Relaxed structures from a DFT study of Co substituting for Al at the Σ5 (310)[001] symmetric tilt grain boundary in CsCl-type RuAl

They can include metastable forms and reference structures, such as a clean host or a free molecule. Learned potentials proposed many of the starting structures, and made any amorphous part.

A bicrystal and its third vector (Al77CoRu78, net moment 3.2 μB), relaxed in r2SCAN:
156
Lattice="8.9491 0 -0.0001 0 9.4332 0.0063 -0.0001 0.0168 25.0021" pbc="T T T"
Ru 1.492 8.68 0.613
Ru 4.476 8.682 0.612
Ru 7.459 8.68 0.613
Al 0.001 4.098 0.858
Al 2.984 4.098 0.858
Al 5.967 4.098 0.858
Ru 1.492 5.923 1.696
Ru 4.476 5.924 1.693
Ru 7.46 5.923 1.696
Al 0.001 0.981 1.961
Al 2.984 0.982 1.961
Al 5.968 0.982 1.961
Ru 1.493 2.961 2.535
Ru 4.476 2.961 2.535
Ru 7.459 2.961 2.535
Al 0.001 7.752 2.634
Al 2.985 7.752 2.632
Al 5.967 7.752 2.632
Al 0.001 4.806 3.627
Al 2.985 4.804 3.625
Al 5.967 4.804 3.625
Ru 1.493 0.103 3.686
Ru 4.476 0.104 3.685
Ru 7.459 0.103 3.686
Al 0.001 2.036 4.534
Al 2.986 2.034 4.536
Al 5.966 2.034 4.536
Ru 1.495 6.718 4.487
Ru 4.476 6.715 4.483
Ru 7.457 6.718 4.487
Ru 1.495 3.873 5.493
Ru 4.476 3.875 5.493
Ru 7.457 3.873 5.493
Al 0.001 8.55 5.552
Al 2.983 8.552 5.551
Al 5.968 8.552 5.551
Ru 1.492 1.044 6.425
Ru 4.476 1.042 6.427
Ru 7.459 1.044 6.425
Al 0.001 5.796 6.368
Al 2.982 5.802 6.371
Al 5.969 5.802 6.371
Al 0.001 2.886 7.392
Al 2.985 2.883 7.395
Al 5.966 2.883 7.395
Ru 1.49 7.63 7.424
Ru 4.476 7.63 7.41
Ru 7.462 7.63 7.424
Ru 1.494 4.821 8.236
Ru 4.476 4.825 8.234
Ru 7.458 4.821 8.236
Al 0.001 0.126 8.298
Al 2.983 0.123 8.301
Al 5.969 0.122 8.301
Al 0.001 6.593 9.304
Al 2.988 6.613 9.287
Al 5.963 6.613 9.287
Ru 1.488 1.977 9.365
Ru 4.476 1.988 9.366
Ru 7.463 1.977 9.365
Al 0.001 3.945 10
Al 2.983 3.956 10.001
Al 5.969 3.956 10.001
Ru 1.468 8.458 10.197
Ru 4.476 8.486 10.184
Ru 7.484 8.458 10.197
Al 0.001 0.777 11.043
Al 2.974 0.797 11.008
Al 5.978 0.797 11.008
Ru 1.483 5.641 11.319
Ru 4.476 5.639 11.331
Ru 7.468 5.641 11.319
Al 2.981 7.65 11.959
Al 5.97 7.65 11.959
Co 0.002 7.672 12.088
Ru 0.001 2.915 12.2
Ru 2.981 2.916 12.192
Ru 5.969 2.916 12.192
Ru 1.494 0.83 13.124
Ru 4.476 0.779 13.114
Ru 7.457 0.83 13.124
Al 2.982 5.341 13.343
Al 5.97 5.341 13.343
Al 0.001 5.372 13.339
Ru 1.49 3.543 14.191
Ru 4.475 3.534 14.191
Ru 7.461 3.543 14.191
Al 0.001 8.49 14.387
Al 2.981 8.499 14.454
Al 5.971 8.499 14.454
Ru 1.491 6.511 14.996
Ru 4.476 6.513 14.995
Ru 7.46 6.511 14.996
Al 0.001 1.719 15.139
Al 2.982 1.716 15.137
Al 5.969 1.716 15.137
Al 0.001 4.672 16.106
Al 2.986 4.673 16.106
Al 5.966 4.673 16.106
Ru 1.482 9.358 16.166
Ru 4.476 9.362 16.178
Ru 7.469 9.358 16.166
Ru 1.492 2.761 16.977
Ru 4.476 2.759 16.976
Ru 7.459 2.761 16.977
Al 0.001 7.43 17.008
Al 2.981 7.431 17.013
Al 5.97 7.431 17.013
Al 0.001 0.921 18.036
Al 2.979 0.918 18.031
Al 5.972 0.918 18.031
Ru 1.493 5.597 17.972
Ru 4.476 5.598 17.973
Ru 7.459 5.597 17.972
Al 0.001 3.675 18.862
Al 2.985 3.674 18.861
Al 5.967 3.674 18.861
Ru 1.492 8.425 18.908
Ru 4.476 8.425 18.907
Ru 7.46 8.425 18.908
Ru 1.493 1.841 19.9
Ru 4.476 1.839 19.897
Ru 7.458 1.841 19.9
Al 0.001 6.579 19.877
Al 2.984 6.58 19.877
Al 5.968 6.58 19.877
Ru 1.493 4.645 20.728
Ru 4.476 4.646 20.727
Ru 7.458 4.645 20.728
Al 0.001 9.344 20.783
Al 2.984 9.344 20.783
Al 5.968 9.344 20.783
Al 0.001 2.862 21.784
Al 2.985 2.862 21.784
Al 5.966 2.862 21.784
Ru 1.492 7.48 21.845
Ru 4.476 7.481 21.843
Ru 7.459 7.48 21.845
Al 0.001 5.519 22.501
Al 2.985 5.519 22.5
Al 5.966 5.519 22.5
Ru 1.493 0.986 22.667
Ru 4.476 0.986 22.666
Ru 7.459 0.986 22.667
Al 0.001 8.666 23.496
Al 2.984 8.666 23.496
Al 5.967 8.666 23.496
Ru 1.493 3.849 23.834
Ru 4.476 3.848 23.834
Ru 7.459 3.849 23.834
Al 0.001 1.817 24.441
Al 2.985 1.817 24.441
Al 5.967 1.817 24.441
Ru 0.001 6.573 24.7
Ru 2.982 6.573 24.699
Ru 5.969 6.573 24.699
